Relaxed structures from a DFT study of the gas-phase ligand exchange MoO2I2 + SiH(CH3)3 → MoH(O)2I + SiI(CH3)3

They can include metastable forms and fragments. Learned potentials proposed many of the starting structures.

A free molecule (3 C, 9 H, 1 I and 1 Si atoms, singlet), relaxed in ωB97X-D3(BJ):
14
pbc="F F F"
C -0.921 1.531 0.009
H -1.12 1.975 0.996
H -0.551 2.327 -0.656
H -1.873 1.153 -0.4
Si 0.317 0.146 0.14
C 0.728 -0.565 -1.531
H -0.173 -1.009 -1.987
H 1.109 0.216 -2.207
H 1.495 -1.349 -1.447
C -0.256 -1.174 1.323
H 0.504 -1.963 1.429
H -0.451 -0.75 2.32
H -1.187 -1.636 0.955
I 2.38 1.098 1.054

The products' complex (3 C, 10 H, 2 I, 1 Mo, 2 O and 1 Si atoms, singlet), relaxed in ωB97X-D3(BJ):
19
pbc="F F F"
Mo -2.77 -1.326 0.833
I -0.682 0.476 1.917
I -4.225 0.081 2.538
O -3.655 -2.742 0.788
O -2.733 -0.672 -0.701
C 1.121 -1.295 -0.568
H 1.891 -1.316 -1.358
H 1.474 -1.908 0.274
H 0.204 -1.746 -0.97
Si 0.84 0.468 -0.064
H -1.287 -2.136 0.946
C -0.044 1.46 -1.355
H -0.213 2.494 -1.016
H 0.561 1.492 -2.276
H -1.017 1.004 -1.591
C 2.388 1.288 0.56
H 3.117 1.372 -0.263
H 2.179 2.301 0.936
H 2.851 0.704 1.369
